Relaxed surfaces of Y2BiO2 (I4/mmm)

Miller indices refer to the conventional cell with roughly a = 3.9 Å, c = 13.5 Å. A slab's termination, or an adsorbate's site, needn't be the most stable one. Unless it was free, the lattice is the bulk crystal's, which may come from another functional.

A (001) slab (4 Bi, 8 O and 8 Y atoms), relaxed in r2SCAN+rVV10:
20
Lattice="3.8555 0 0 0 7.711 0 0 0 28.7038" pbc="T T F"
Bi 0 0 7.664
Y 1.928 1.773 9.909
Y 1.928 5.938 9.909
O 1.928 3.856 10.748
O 0 1.907 11.023
O 0 5.804 11.023
O 1.928 0 11.162
Y 0 3.856 11.99
Y 0 0 12.207
Bi 1.928 1.928 14.352
Bi 1.928 5.783 14.352
Y 0 3.856 16.497
Y 0 0 16.714
O 1.928 3.856 17.542
O 0 1.948 17.681
O 0 5.763 17.681
O 1.928 0 17.955
Y 1.928 2.082 18.794
Y 1.928 5.629 18.794
Bi 0 3.856 21.04

A (001) slab with Bi2 beyond the crystal's formula (6 Bi, 8 O and 8 Y atoms), relaxed in r2SCAN+rVV10:
22
Lattice="3.8555 0 0 0 7.711 0 0 0 28.7038" pbc="T T F"
Bi 0 0.4 7.397
Bi 0 3.447 7.394
Y 1.928 1.928 9.932
Y 1.928 5.785 9.856
O 0 5.784 10.923
O 1.928 3.884 10.996
O 1.928 7.684 10.996
O 0 1.928 11.057
Y 0 3.877 12.089
Y 0 7.692 12.09
Bi 1.928 5.784 14.347
Bi 1.928 1.928 14.357
Y 0 0.021 16.615
Y 0 3.836 16.614
O 0 5.784 17.647
O 1.928 0.029 17.708
O 1.928 3.828 17.707
O 0 1.929 17.78
Y 1.928 1.929 18.848
Y 1.928 5.784 18.772
Bi 0 4.256 21.307
Bi 0 7.303 21.31

A (001) slab with Y2O2 beyond the crystal's formula (1 Bi, 4 O and 4 Y atoms), relaxed in r2SCAN+rVV10:
9
Lattice="3.8555 0 0 0 3.8555 0 0 0 24.2021" pbc="T T F"
Y 0 0 7.882
O 1.928 0 8.863
O 0 1.928 8.863
Y 1.928 1.928 10.078
Bi 0 0 12.101
Y 1.928 1.928 14.124
O 1.928 0 15.34
O 0 1.928 15.34
Y 0 0 16.321
